Relaxed point defects in CsMg4P3 (P4/mmm)

Each is one defect in a periodic cell, named by the atoms that it adds and removes. Nearby atoms may have rearranged, and its site needn't be the most stable one. Unless it was free, the lattice is the bulk crystal's, which may come from another functional.

One P vacancy (Cs6Mg24P17, charge -3), relaxed in r2SCAN:
47
Lattice="-4.3717 8.7434 0 0 -4.3717 -10.5723 -8.7434 -8.7434 0" pbc="T T T"
Cs -8.758 -4.409 -10.559
Cs -4.399 -4.333 -10.53
Cs -4.401 4.366 -10.446
P -10.793 -6.751 -8.304
P -10.891 -2.177 -8.222
P -6.47 -2.249 -8.165
P -6.55 2.09 -8.221
P -6.519 -6.56 -8.141
P -1.96 -2.444 -7.934
Mg -10.957 -4.498 -6.994
Mg -8.722 -2.22 -6.967
Mg -4.251 2.078 -7.017
Mg -6.565 -8.774 -6.926
Mg -8.714 -6.57 -6.895
Mg -4.308 -6.572 -6.906
Mg -4.245 -2.335 -6.876
Mg -2.02 -0.152 -6.934
Mg -6.491 -0.058 -6.949
Mg -6.531 -4.391 -6.835
Mg -8.516 -11.198 -6.502
Mg -6.229 4.094 -6.513
P -8.731 -4.32 -5.35
P -4.365 -0.113 -5.346
P -8.741 -0.001 -5.289
P -8.746 -8.632 -5.233
P -4.379 -4.426 -5.23
Mg -11.251 -4.096 -4.067
Mg -4.594 2.453 -4.079
Mg -8.866 -6.41 -3.704
Mg -6.579 -4.354 -3.744
Mg -8.801 -2.174 -3.673
Mg -4.397 -2.176 -3.686
Mg -6.546 0.028 -3.653
Mg -10.99 0.056 -3.63
Mg -2.346 0.151 -3.647
Mg -8.761 2.218 -3.611
Mg -6.526 4.496 -3.588
Mg -4.487 6.664 -3.563
P -2.406 2.443 -2.646
P -6.641 -6.495 -2.413
P -6.59 -2.186 -2.437
P -10.931 -2.093 -2.359
P -6.59 2.175 -2.358
P -2.318 -1.994 -2.277
Cs -4.338 4.376 -0.136
Cs -8.711 -4.413 -0.05
Cs -4.351 -4.337 -0.02

One P vacancy (Cs6Mg24P17, charge -1), relaxed in r2SCAN:
47
Lattice="-4.3717 8.7434 0 0 -4.3717 -10.5723 -8.7434 -8.7434 0" pbc="T T T"
Cs -4.374 -4.352 -10.558
Cs -4.369 -0.066 -10.557
P -6.563 -6.651 -8.154
P -10.923 -6.461 -8.156
P -6.49 -2.208 -8.189
P -2.261 -2.152 -8.192
P -6.566 2.191 -8.152
Mg -8.782 -10.928 -7.01
Mg -6.562 -8.913 -6.95
Mg -10.927 -4.19 -6.977
Mg -8.712 -2.197 -7.017
Mg -8.743 -6.556 -6.895
Mg -4.385 -6.62 -6.905
Mg -6.557 -4.404 -6.939
Mg -2.193 -4.349 -6.935
Mg -4.374 -2.182 -6.886
Mg -6.552 -0.015 -6.933
Mg -2.188 0.037 -6.941
Mg -4.362 2.257 -6.92
P -8.733 -8.75 -5.261
P -8.731 -4.392 -5.257
P -4.373 -4.389 -5.282
P -8.747 -0.018 -5.266
P -4.366 0.012 -5.283
P -4.371 4.379 -5.266
Mg -10.936 -4.395 -3.658
Mg -8.733 -2.192 -3.673
Mg -4.365 -2.198 -3.661
Mg -2.165 -0.006 -3.65
Mg -4.365 6.55 -3.658
Mg -8.733 -6.573 -3.604
Mg -6.56 -4.388 -3.636
Mg -10.917 0.001 -3.617
Mg -6.571 -0.005 -3.645
Mg -8.736 2.163 -3.616
Mg -4.371 2.194 -3.643
Mg -6.532 4.356 -3.645
P -10.917 -2.208 -2.408
P -6.541 -2.195 -2.404
P -2.185 -2.196 -2.404
P -6.546 2.172 -2.391
P -2.195 2.169 -2.39
P -6.54 -6.552 -2.343
Cs -8.837 -4.291 -0.037
Cs -4.285 -4.279 -0.042
Cs -0.077 -0.053 -0.043
Cs -8.658 -0.035 -0.031

One P vacancy (Cs6Mg24P17, charge -2, atomic moments summing to 0.2 μB), relaxed in r2SCAN:
47
Lattice="-4.3717 8.7434 0 0 -4.3717 -10.5723 -8.7434 -8.7434 0" pbc="T T T"
Cs -4.352 -8.699 -10.571
Cs -0.059 -4.385 -10.498
Cs -4.383 -4.326 -10.518
P -10.814 -6.681 -8.298
P -10.83 -2.109 -8.272
P -6.479 -6.521 -8.159
P -6.459 -2.187 -8.152
P -6.445 2.237 -8.06
P -2.023 -2.358 -8.005
Mg -10.877 -4.4 -7.068
Mg -8.685 -2.169 -6.958
Mg -6.504 -8.717 -6.944
Mg -8.697 -6.558 -6.94
Mg -4.282 -6.503 -6.88
Mg -6.524 -4.359 -6.852
Mg -4.265 -2.283 -6.862
Mg -2.067 -0.089 -6.945
Mg -6.455 0.008 -6.914
Mg -4.179 2.183 -6.872
Mg -8.523 -11.042 -6.748
Mg -1.883 -4.455 -6.443
P -8.718 -4.344 -5.372
P -8.748 -8.671 -5.291
P -4.363 -0.075 -5.288
P -8.74 -0.001 -5.29
P -4.391 -4.402 -5.208
Mg -11.227 -4.29 -4.137
Mg -4.587 2.297 -3.832
Mg -8.845 -6.462 -3.718
Mg -6.585 -4.387 -3.729
Mg -8.827 -2.243 -3.7
Mg -11.026 -0.01 -3.666
Mg -4.56 6.559 -3.706
Mg -4.413 -2.188 -3.641
Mg -6.605 -0.029 -3.636
Mg -2.3 0.087 -3.634
Mg -8.796 2.166 -3.622
Mg -6.605 4.398 -3.512
P -2.343 2.358 -2.575
P -11.036 -2.239 -2.52
P -6.651 -6.559 -2.427
P -6.629 -2.226 -2.422
P -2.298 -2.065 -2.281
P -6.651 2.107 -2.309
Cs -8.728 -4.418 -0.063
Cs -4.309 4.385 -0.081
Cs -8.76 -0.047 -0.01

One interstitial P atom (Cs6Mg24P19, charge +1), loosely relaxed in r2SCAN:
49
Lattice="-4.3717 8.7434 0 0 -4.3717 -10.5723 -8.7434 -8.7434 0" pbc="T T T"
Cs -8.656 -8.739 -10.55
P -11.66 -4.365 -8.78
P -6.531 -2.21 -8.175
P -2.187 -2.107 -8.198
P -6.57 2.19 -8.197
P -6.535 -6.639 -8.149
P -10.808 -6.347 -8.036
P -10.802 -2.391 -8.034
Mg -8.756 -11.08 -6.978
Mg -2.233 -4.347 -6.985
Mg -6.52 0.009 -6.965
Mg -4.387 2.37 -6.99
Mg -4.352 -6.609 -6.914
Mg -6.469 -4.407 -6.946
Mg -4.36 -2.168 -6.932
Mg -2.204 0.018 -6.875
Mg -6.578 -8.789 -6.833
Mg -8.619 -6.514 -6.802
Mg -8.597 -2.254 -6.806
Mg -10.881 -4.377 -6.36
P -8.772 -8.733 -5.319
P -4.374 -4.391 -5.325
P -8.778 -0.053 -5.304
P -4.391 0.022 -5.345
P -8.668 -4.374 -5.173
P -4.426 4.384 -5.209
Mg -4.418 -2.194 -3.727
Mg -6.583 -0.015 -3.686
Mg -2.26 -0.017 -3.729
Mg -8.778 2.168 -3.677
Mg -4.431 2.179 -3.712
Mg -6.61 4.348 -3.681
Mg -4.418 6.564 -3.665
Mg -8.767 -6.555 -3.6
Mg -6.544 -4.378 -3.617
Mg -8.779 -2.186 -3.581
Mg -10.967 0.013 -3.613
Mg -11 -4.352 -3.415
P -2.262 -2.208 -2.49
P -2.264 2.151 -2.45
P -6.564 -6.559 -2.386
P -6.559 -2.181 -2.414
P -6.597 2.163 -2.444
P -10.989 -2.142 -2.348
Cs -0.839 -0.032 -0.315
Cs -8.766 0.079 -0.088
Cs -4.674 -0.036 -0.042
Cs -8.676 4.383 -0.035
Cs -4.41 4.354 -0.018

One interstitial P atom (Cs6Mg24P19, charge +3), loosely relaxed in r2SCAN:
49
Lattice="-4.3717 8.7434 0 0 -4.3717 -10.5723 -8.7434 -8.7434 0" pbc="T T T"
P -11.128 -4.39 -9.056
P -6.571 -6.613 -8.202
P -6.582 -2.213 -8.216
P -2.17 -2.147 -8.247
P -6.571 2.206 -8.244
P -10.836 -6.266 -8.043
P -10.842 -2.522 -8.027
Mg -4.357 -6.581 -6.971
Mg -6.474 -4.397 -6.978
Mg -2.27 -4.353 -7.008
Mg -4.376 -2.161 -7.015
Mg -6.562 0.006 -7.047
Mg -8.84 -11.016 -6.875
Mg -6.532 -8.707 -6.855
Mg -2.164 -0.049 -6.928
Mg -4.487 2.281 -6.903
Mg -8.588 -6.5 -6.755
Mg -8.573 -2.276 -6.741
Mg -10.856 -4.399 -6.324
P -8.72 -8.77 -5.381
P -4.368 -4.377 -5.371
P -4.33 0.067 -5.438
P -8.775 -0.049 -5.347
P -4.395 4.38 -5.249
P -8.649 -4.386 -5.147
Mg -4.368 -2.181 -3.79
Mg -6.546 0.009 -3.787
Mg -2.197 -0.015 -3.762
Mg -8.757 2.183 -3.731
Mg -4.356 2.185 -3.708
Mg -6.587 4.37 -3.727
Mg -8.7 -6.547 -3.555
Mg -6.5 -4.366 -3.627
Mg -8.745 -2.175 -3.564
Mg -10.909 0.013 -3.584
Mg -4.355 6.553 -3.63
Mg -10.917 -4.358 -3.371
P -2.225 -2.19 -2.528
P -6.494 -2.132 -2.484
P -6.554 2.174 -2.531
P -6.499 -6.551 -2.376
P -2.199 2.117 -2.444
P -10.943 -2.137 -2.314
Cs -0.697 -0.078 -0.271
Cs -8.33 0.134 -0.251
Cs -4.315 -4.3 -0.103
Cs -4.476 -0.043 -0.097
Cs -4.443 4.305 -0.057
Cs -8.656 -4.377 -0.014

One interstitial P atom (Cs6Mg24P19, charge -1), relaxed in r2SCAN:
49
Lattice="-4.3717 8.7434 0 0 -4.3717 -10.5723 -8.7434 -8.7434 0" pbc="T T T"
Cs -4.394 -8.687 -10.556
Cs -4.352 -4.338 -10.544
P -10.942 -7.576 -8.565
P -10.92 -5.363 -8.633
P -6.591 -6.459 -8.181
P -6.53 2.195 -8.193
P -2.211 -2.3 -8.106
P -6.55 -2.131 -8.144
P -10.915 -1.924 -8.128
Mg -8.998 -6.464 -7.295
Mg -4.122 2.301 -7.306
Mg -8.746 -10.873 -6.99
Mg -6.654 -8.568 -6.851
Mg -4.369 -6.518 -6.945
Mg -2.118 -4.432 -6.876
Mg -6.652 -4.331 -6.908
Mg -4.387 -2.251 -6.895
Mg -8.725 -1.993 -6.938
Mg -6.437 0.073 -6.901
Mg -10.892 -3.988 -6.685
Mg -2.218 -0.239 -6.643
P -4.378 -4.373 -5.271
P -8.751 -4.318 -5.255
P -8.723 0.067 -5.27
P -4.333 4.386 -5.267
P -8.77 -8.737 -5.213
P -4.371 -0.038 -5.213
Mg -4.35 2.198 -3.759
Mg -8.754 -6.535 -3.744
Mg -6.564 -4.349 -3.668
Mg -8.745 -2.154 -3.664
Mg -6.536 0.009 -3.659
Mg -8.737 2.212 -3.681
Mg -6.537 4.392 -3.671
Mg -4.354 6.575 -3.655
Mg -10.924 -4.342 -3.583
Mg -4.365 -2.184 -3.643
Mg -10.934 0.013 -3.641
Mg -2.19 0.006 -3.57
P -6.529 2.208 -2.457
P -6.562 -6.533 -2.448
P -10.91 -2.154 -2.394
P -6.552 -2.174 -2.407
P -2.181 -2.199 -2.389
P -2.192 2.21 -2.421
Cs -8.565 0.201 -0.165
Cs -0.152 0.183 -0.166
Cs -8.593 -4.361 -0.144
Cs -4.509 4.281 -0.117

One interstitial P atom (Cs6Mg24P19, charge -3), relaxed in r2SCAN:
49
Lattice="-4.3717 8.7434 0 0 -4.3717 -10.5723 -8.7434 -8.7434 0" pbc="T T T"
Cs -8.856 -9.053 -10.51
Cs -4.398 -8.707 -10.466
Cs -8.589 -4.419 -10.472
Cs -4.424 0.008 -10.542
Cs -3.89 -4.289 -10.428
P -4.669 4.665 -8.665
P -10.778 -6.625 -8.206
P -6.546 -6.514 -8.056
P -10.726 -1.891 -8.145
P -2.503 -1.852 -8.063
P -6.794 1.975 -8.117
P -6.57 -2.212 -8.032
Mg -11.235 -4.244 -7.513
Mg -4.45 2.516 -7.458
Mg -8.82 -10.842 -7.229
Mg -2.168 -4.288 -7.097
Mg -8.75 -6.517 -6.856
Mg -6.534 -8.665 -6.786
Mg -4.398 -6.587 -6.757
Mg -6.533 -4.371 -6.816
Mg -8.733 -2.179 -6.783
Mg -6.558 -0.021 -6.763
Mg -2.345 0.159 -6.765
Mg -4.452 -2.125 -6.715
P -8.727 -8.751 -5.223
P -8.644 -4.391 -5.219
P -4.343 -4.407 -5.202
P -4.408 4.292 -5.203
P -4.435 -0.062 -5.073
P -8.698 -0.025 -5.089
Mg -10.928 -4.458 -3.842
Mg -4.345 6.437 -3.802
Mg -8.693 -6.573 -3.682
Mg -4.38 2.18 -3.672
Mg -6.505 4.308 -3.67
Mg -6.508 -4.414 -3.608
Mg -8.675 -2.282 -3.585
Mg -4.362 -2.236 -3.556
Mg -10.866 -0.08 -3.634
Mg -2.197 -0.055 -3.643
Mg -8.682 2.155 -3.55
Mg -6.521 -0.035 -3.455
P -10.878 -2.34 -2.502
P -2.148 2.154 -2.46
P -6.511 -6.598 -2.39
P -2.147 -2.258 -2.427
P -6.53 -2.267 -2.268
P -6.529 2.178 -2.275
Cs -12.892 -0.232 -0.934

One interstitial P atom (Cs6Mg24P19, charge +2, atomic moments summing to 0.4 μB), loosely relaxed in r2SCAN:
49
Lattice="-4.3717 8.7434 0 0 -4.3717 -10.5723 -8.7434 -8.7434 0" pbc="T T T"
P -11.17 -4.375 -9.05
P -6.538 -6.616 -8.2
P -6.546 -2.212 -8.215
P -2.166 -2.134 -8.238
P -6.558 2.205 -8.23
P -10.857 -6.299 -8.015
P -10.848 -2.454 -8.01
Mg -4.345 -6.584 -6.954
Mg -6.462 -4.398 -6.972
Mg -2.241 -4.349 -6.994
Mg -4.361 -2.167 -6.99
Mg -6.541 0.002 -7.022
Mg -8.806 -11 -6.898
Mg -6.53 -8.726 -6.86
Mg -2.173 -0.028 -6.915
Mg -4.451 2.274 -6.912
Mg -8.601 -6.503 -6.812
Mg -8.585 -2.265 -6.801
Mg -10.876 -4.381 -6.358
P -8.727 -8.75 -5.363
P -4.359 -4.38 -5.359
P -4.342 0.045 -5.403
P -8.759 -0.049 -5.341
P -4.408 4.388 -5.254
P -8.654 -4.381 -5.18
Mg -4.372 -2.189 -3.768
Mg -6.54 0.001 -3.751
Mg -2.21 -0.017 -3.749
Mg -8.746 2.181 -3.712
Mg -4.373 2.189 -3.71
Mg -6.582 4.361 -3.714
Mg -8.71 -6.553 -3.594
Mg -6.506 -4.374 -3.638
Mg -8.739 -2.181 -3.594
Mg -10.912 0.013 -3.603
Mg -4.369 6.556 -3.646
Mg -10.928 -4.356 -3.41
P -6.506 -2.158 -2.468
P -2.225 -2.199 -2.512
P -2.207 2.135 -2.456
P -6.552 2.173 -2.499
P -6.513 -6.555 -2.387
P -10.942 -2.141 -2.342
Cs -0.72 -0.056 -0.294
Cs -8.334 0.091 -0.241
Cs -4.311 -4.334 -0.087
Cs -4.494 -0.038 -0.081
Cs -4.433 4.327 -0.053
Cs -8.657 -4.373 -0.016

One interstitial Mg atom (Cs6Mg25P18, charge +2), loosely relaxed in r2SCAN:
49
Lattice="-4.3717 8.7434 0 0 -4.3717 -10.5723 -8.7434 -8.7434 0" pbc="T T T"
Cs -4.655 3.948 -10.569
P -10.945 -6.575 -8.175
P -6.55 -6.583 -8.181
P -10.932 -2.205 -8.179
P -6.562 -2.207 -8.171
P -2.202 -2.202 -8.168
P -6.566 2.166 -8.133
Mg -8.804 -10.95 -6.91
Mg -6.553 -8.711 -6.913
Mg -8.744 -6.581 -6.94
Mg -4.376 -6.576 -6.906
Mg -10.935 -4.448 -6.906
Mg -6.545 -4.402 -6.926
Mg -2.197 -4.39 -6.911
Mg -8.689 -2.213 -6.895
Mg -4.382 -2.206 -6.907
Mg -6.551 -0.024 -6.912
Mg -2.209 -0.014 -6.916
Mg -4.379 2.16 -6.906
P -8.71 -8.759 -5.295
P -8.743 -4.399 -5.287
P -4.39 -4.425 -5.267
P -8.774 -0.037 -5.28
P -4.371 -0.026 -5.289
P -4.352 4.371 -5.309
Mg -8.796 -6.585 -3.679
Mg -6.55 -4.348 -3.67
Mg -4.363 -2.212 -3.673
Mg -10.931 -0.085 -3.66
Mg -6.533 -0.038 -3.661
Mg -2.191 -0.028 -3.667
Mg -8.681 2.153 -3.665
Mg -4.361 2.154 -3.672
Mg -6.545 4.338 -3.665
Mg -4.365 6.524 -3.669
Mg -10.939 -4.394 -3.649
Mg -8.742 -2.215 -3.634
P -6.552 -6.59 -2.395
P -10.936 -2.213 -2.392
P -6.54 -2.219 -2.402
P -2.177 -2.217 -2.446
P -6.54 2.151 -2.408
P -2.181 2.154 -2.405
Cs -9.166 -4.163 0
Cs -4.091 -3.98 -0.008
Cs -8.315 -0.261 -0.003
Cs -4.318 0.117 -0.006
Mg -10.922 2.162 -0.001
Cs -4.424 4.22 -0.001

One interstitial Mg atom (Cs6Mg25P18, charge +1, atomic moments summing to 0.3 μB), relaxed in r2SCAN:
49
Lattice="-4.3717 8.7434 0 0 -4.3717 -10.5723 -8.7434 -8.7434 0" pbc="T T T"
Cs -8.337 -4.631 -10.56
Cs -4.424 -0.146 -10.568
P -10.943 -6.57 -8.151
P -6.547 -6.586 -8.158
P -6.561 -2.21 -8.162
P -2.197 -2.202 -8.172
P -10.929 -2.215 -8.072
P -6.562 2.164 -8.131
Mg -8.791 -10.954 -6.89
Mg -6.552 -8.732 -6.887
Mg -8.74 -6.581 -6.918
Mg -4.374 -6.579 -6.891
Mg -10.932 -4.428 -6.873
Mg -6.548 -4.402 -6.917
Mg -2.194 -4.387 -6.913
Mg -8.706 -2.214 -6.873
Mg -4.376 -2.206 -6.908
Mg -6.555 -0.029 -6.907
Mg -2.201 -0.017 -6.917
Mg -4.378 2.162 -6.891
P -8.741 -8.773 -5.296
P -8.743 -4.397 -5.288
P -4.367 -4.399 -5.285
P -8.743 -0.024 -5.281
P -4.371 -0.026 -5.288
P -4.375 4.346 -5.29
Mg -8.782 -6.582 -3.706
Mg -10.937 -4.392 -3.657
Mg -6.555 -4.369 -3.702
Mg -8.746 -2.214 -3.659
Mg -4.365 -2.213 -3.686
Mg -10.933 -0.065 -3.691
Mg -6.541 -0.035 -3.659
Mg -2.187 -0.022 -3.671
Mg -8.697 2.158 -3.684
Mg -4.367 2.155 -3.668
Mg -6.548 4.336 -3.662
Mg -4.368 6.528 -3.684
P -6.562 -6.584 -2.503
P -10.937 -2.207 -2.415
P -6.543 -2.226 -2.426
P -2.18 -2.213 -2.446
P -6.546 2.151 -2.405
P -2.182 2.158 -2.413
Cs -9.144 -4.168 -0.016
Cs -4.119 -4.005 -0.005
Cs -4.32 0.103 -0.009
Mg -10.909 2.168 -0.002
Cs -4.621 8.341 0.001

P in place of one Cs atom (Cs5Mg24P19, charge +2), loosely relaxed in r2SCAN:
48
Lattice="-4.3717 8.7434 0 0 -4.3717 -10.5723 -8.7434 -8.7434 0" pbc="T T T"
P -1.298 -4.353 -8.952
P -6.506 -6.544 -8.258
P -6.499 -2.116 -8.275
P -10.859 -6.639 -8.222
P -2.141 -2.495 -8.194
P -10.866 -2.198 -8.238
P -6.514 2.552 -8.187
Mg -10.794 -4.399 -7.06
Mg -6.608 -4.343 -7.06
Mg -6.497 -8.744 -7.032
Mg -8.671 -6.593 -6.976
Mg -8.696 -2.153 -6.991
Mg -8.557 -11.017 -6.886
Mg -4.452 -6.45 -6.887
Mg -4.433 -2.259 -6.902
Mg -6.487 -0.045 -6.914
Mg -2.104 0.043 -6.861
Mg -4.204 2.258 -6.902
Mg -2.199 -4.343 -6.41
P -8.721 -8.813 -5.369
P -8.694 -4.374 -5.404
P -4.321 -0.007 -5.419
P -8.644 0.075 -5.426
P -4.402 -4.348 -5.265
P -4.327 4.361 -5.259
Mg -8.693 -2.204 -3.759
Mg -8.729 -6.564 -3.709
Mg -10.864 -4.375 -3.743
Mg -6.563 -4.377 -3.728
Mg -10.893 -0.018 -3.725
Mg -6.544 -0.023 -3.698
Mg -8.7 2.176 -3.693
Mg -4.327 2.198 -3.66
Mg -4.348 -2.193 -3.641
Mg -2.123 0.024 -3.601
Mg -4.342 6.574 -3.637
Mg -6.52 4.376 -3.436
P -6.528 -6.572 -2.539
P -10.847 -2.201 -2.54
P -6.55 -2.2 -2.482
P -2.149 2.219 -2.469
P -2.178 -2.15 -2.396
P -6.525 2.137 -2.448
Cs -4.575 0.054 -0.158
Cs -8.666 -4.734 -0.104
Cs -9.071 -0.129 -0.118
Cs -8.809 4.265 -0.094
Cs -4.237 4.756 -0.098

P in place of one Cs atom (Cs5Mg24P19, charge -2), relaxed in r2SCAN:
48
Lattice="-4.3717 8.7434 0 0 -4.3717 -10.5723 -8.7434 -8.7434 0" pbc="T T T"
Cs -4.367 -8.705 -10.556
P -12.095 -5.263 -9.173
P -10.793 -6.766 -8.157
P -6.555 -6.505 -8.159
P -2.241 -2.18 -8.17
P -6.574 -2.134 -8.16
P -10.851 -1.97 -8.16
P -6.717 2.097 -8.143
Mg -10.983 -4.301 -7.178
Mg -4.402 2.306 -7.198
Mg -8.727 -10.971 -7.072
Mg -2.167 -4.4 -7.051
Mg -6.575 -4.325 -6.972
Mg -6.561 -8.657 -6.86
Mg -8.696 -6.519 -6.886
Mg -4.424 -6.548 -6.859
Mg -4.402 -2.187 -6.916
Mg -8.747 -2.113 -6.894
Mg -6.574 0.017 -6.851
Mg -2.258 -0.079 -6.83
P -8.761 -4.337 -5.36
P -4.398 4.384 -5.377
P -8.782 -8.714 -5.306
P -4.393 -4.359 -5.312
P -4.413 -0.022 -5.265
P -8.756 0.019 -5.206
Mg -10.968 -4.361 -3.819
Mg -4.4 2.217 -3.791
Mg -8.778 -6.543 -3.681
Mg -6.574 -4.358 -3.725
Mg -8.76 -2.192 -3.671
Mg -4.402 -2.186 -3.681
Mg -8.745 2.206 -3.658
Mg -6.566 4.387 -3.743
Mg -4.401 6.564 -3.732
Mg -10.968 0.001 -3.626
Mg -6.571 0.004 -3.599
Mg -2.211 0.02 -3.625
P -6.575 -6.517 -2.473
P -10.955 -2.23 -2.513
P -2.213 -2.199 -2.478
P -2.239 2.245 -2.504
P -6.579 -2.214 -2.409
P -6.546 2.229 -2.448
Cs -8.778 -4.745 -0.031
Cs -9.043 -0.049 -0.048
Cs -4.178 0.151 -0.029
Cs -4.357 4.781 -0.038

P in place of one Cs atom (Cs5Mg24P19, charge -4), loosely relaxed in r2SCAN:
48
Lattice="-4.3717 8.7434 0 0 -4.3717 -10.5723 -8.7434 -8.7434 0" pbc="T T T"
Cs -8.745 0.005 -10.496
P -4.378 4.436 -9.291
P -10.67 -6.784 -8.158
P -2.437 -1.942 -8.157
P -6.802 1.93 -8.164
P -6.563 -2.188 -8.058
P -10.699 -1.933 -8.138
P -6.549 -6.559 -8.042
Mg -4.366 2.391 -7.891
Mg -8.759 -11.118 -7.618
Mg -11.211 -4.363 -7.606
Mg -1.916 -4.376 -7.559
Mg -6.549 -4.372 -6.879
Mg -4.395 -6.57 -6.759
Mg -8.706 -6.535 -6.764
Mg -8.711 -2.18 -6.766
Mg -4.402 -2.207 -6.776
Mg -6.566 -8.712 -6.739
Mg -6.525 -0.029 -6.744
Mg -2.213 0.012 -6.709
P -4.405 4.42 -5.422
P -8.651 -4.354 -5.222
P -4.42 -4.394 -5.225
P -8.718 -8.672 -5.147
P -4.406 -0.108 -5.125
P -8.723 -0.005 -5.073
Mg -10.965 -4.362 -3.949
Mg -4.39 2.233 -3.923
Mg -6.522 4.385 -3.865
Mg -4.373 6.529 -3.829
Mg -8.733 -6.54 -3.583
Mg -6.535 -4.378 -3.634
Mg -8.72 -2.227 -3.569
Mg -4.377 -2.227 -3.585
Mg -2.171 -0.002 -3.563
Mg -8.71 2.202 -3.566
Mg -10.962 -0.016 -3.523
Mg -6.52 -0.003 -3.473
P -10.948 -2.291 -2.49
P -2.157 -2.247 -2.467
P -2.258 2.275 -2.547
P -6.481 2.27 -2.434
P -6.526 -6.531 -2.348
P -6.549 -2.229 -2.28
Cs -4.371 4.622 -0.167
Cs -8.825 -4.773 -0.027
Cs -9.278 -0.119 -0.008
Cs -3.794 0.101 -0.036

P in place of one Cs atom (Cs5Mg24P19, charge +1, atomic moments summing to 0.4 μB), relaxed in r2SCAN:
48
Lattice="-4.3717 8.7434 0 0 -4.3717 -10.5723 -8.7434 -8.7434 0" pbc="T T T"
P -1.279 -4.371 -8.988
P -6.534 -6.544 -8.252
P -6.521 -2.115 -8.263
P -10.867 -6.65 -8.202
P -2.145 -2.464 -8.166
P -10.875 -2.179 -8.216
P -6.531 2.478 -8.17
Mg -10.832 -4.396 -7.054
Mg -6.61 -4.343 -7.051
Mg -6.513 -8.736 -7.004
Mg -8.686 -6.587 -6.96
Mg -8.704 -2.147 -6.986
Mg -8.607 -11.021 -6.909
Mg -4.444 -6.46 -6.922
Mg -4.424 -2.252 -6.931
Mg -6.483 -0.005 -6.933
Mg -2.102 0.005 -6.863
Mg -4.25 2.257 -6.93
Mg -2.179 -4.365 -6.459
P -8.701 -4.37 -5.393
P -4.313 -0.02 -5.402
P -8.65 0.071 -5.413
P -8.713 -8.796 -5.347
P -4.395 -4.354 -5.287
P -4.313 4.364 -5.258
Mg -8.691 -2.198 -3.754
Mg -8.713 -6.571 -3.702
Mg -10.866 -4.37 -3.738
Mg -6.549 -4.376 -3.726
Mg -4.343 -2.192 -3.672
Mg -10.897 -0.003 -3.708
Mg -6.532 -0.022 -3.708
Mg -8.7 2.179 -3.702
Mg -4.321 2.194 -3.677
Mg -2.121 0.017 -3.611
Mg -4.333 6.576 -3.642
Mg -6.512 4.37 -3.474
P -6.514 -6.557 -2.514
P -10.844 -2.194 -2.523
P -6.538 -2.195 -2.481
P -2.148 2.215 -2.469
P -2.175 -2.163 -2.41
P -6.518 2.135 -2.45
Cs -8.684 -4.735 -0.087
Cs -4.431 -4.452 -0.08
Cs -9.054 -0.13 -0.1
Cs -4.49 0.06 -0.143
Cs -4.259 4.758 -0.089

P in place of one Cs atom (Cs5Mg24P19, charge -1, atomic moments summing to 0.5 μB), relaxed in r2SCAN:
48
Lattice="-4.3717 8.7434 0 0 -4.3717 -10.5723 -8.7434 -8.7434 0" pbc="T T T"
P -12.206 -5.188 -9.077
P -10.847 -6.67 -8.179
P -6.572 -6.539 -8.193
P -6.575 -2.151 -8.193
P -10.877 -2.093 -8.166
P -2.232 -2.144 -8.191
P -6.641 2.136 -8.168
Mg -8.746 -10.976 -7.052
Mg -2.17 -4.368 -7.046
Mg -10.991 -4.316 -6.956
Mg -6.561 -4.343 -6.997
Mg -4.419 2.278 -6.98
Mg -6.564 -8.705 -6.908
Mg -8.689 -6.517 -6.877
Mg -4.409 -6.549 -6.913
Mg -8.736 -2.151 -6.92
Mg -4.402 -2.177 -6.949
Mg -6.578 0.007 -6.905
Mg -2.241 -0.06 -6.834
P -4.387 -4.355 -5.35
P -8.785 -8.704 -5.332
P -8.765 -4.354 -5.346
P -8.758 0.015 -5.274
P -4.403 0.019 -5.302
P -4.398 4.39 -5.319
Mg -8.766 -6.545 -3.665
Mg -10.959 -4.355 -3.731
Mg -6.564 -4.356 -3.734
Mg -8.759 -2.184 -3.687
Mg -4.396 -2.178 -3.713
Mg -10.955 0.016 -3.651
Mg -8.748 2.206 -3.7
Mg -4.399 2.221 -3.713
Mg -6.581 4.385 -3.733
Mg -4.399 6.579 -3.704
Mg -6.577 0.014 -3.641
Mg -2.205 0.022 -3.629
P -6.556 -6.517 -2.483
P -10.945 -2.193 -2.493
P -6.57 -2.196 -2.451
P -2.222 -2.194 -2.484
P -2.222 2.23 -2.474
P -6.571 2.218 -2.449
Cs -8.988 -0.046 -0.068
Cs -4.388 4.73 -0.072
Cs -8.75 -4.76 -0.044
Cs -4.384 -4.343 -0.03
Cs -4.162 0.11 -0.044

P in place of one Cs atom (Cs5Mg24P19, charge -3, atomic moments summing to 0.4 μB), loosely relaxed in r2SCAN:
48
Lattice="-4.3717 8.7434 0 0 -4.3717 -10.5723 -8.7434 -8.7434 0" pbc="T T T"
Cs -8.781 -9.164 -10.539
Cs -9.011 -4.457 -10.493
Cs -3.963 -4.418 -10.521
Cs -8.766 -0.04 -10.451
P -0.141 -3.766 -9.294
Mg -4.445 2.585 -8.913
P -10.833 -6.662 -8.24
P -6.736 2.011 -8.193
P -6.565 -6.557 -8.054
P -6.538 -2.212 -8.076
P -10.745 -1.992 -8.066
P -2.36 -2.046 -8.13
Mg -11.426 -4.367 -7.355
Mg -1.809 -4.427 -7.253
Mg -8.756 -10.862 -7.195
Mg -4.374 -6.558 -6.801
Mg -8.784 -6.516 -6.843
Mg -6.561 -4.386 -6.842
Mg -4.383 -2.283 -6.773
Mg -8.693 -2.183 -6.767
Mg -6.416 -0.006 -6.817
Mg -2.381 0.083 -6.813
Mg -6.536 -8.696 -6.739
P -4.389 4.537 -5.32
P -8.763 -8.696 -5.229
P -8.665 -4.368 -5.221
P -4.388 -4.418 -5.216
P -4.388 -0.174 -5.14
P -8.69 0.001 -5.135
Mg -4.368 2.2 -4.019
Mg -10.937 -4.333 -3.869
Mg -6.516 4.393 -3.78
Mg -4.364 6.575 -3.696
Mg -8.726 -6.563 -3.613
Mg -6.535 -4.396 -3.622
Mg -8.716 -2.221 -3.561
Mg -2.188 -0.039 -3.569
Mg -8.696 2.182 -3.585
Mg -4.357 -2.251 -3.549
Mg -10.928 -0.016 -3.524
Mg -6.508 -0.039 -3.539
P -2.265 2.241 -2.589
P -6.445 2.222 -2.487
P -6.518 -6.555 -2.357
P -10.924 -2.257 -2.417
P -2.149 -2.253 -2.37
P -6.544 -2.237 -2.29
Cs -4.305 3.991 -0.246
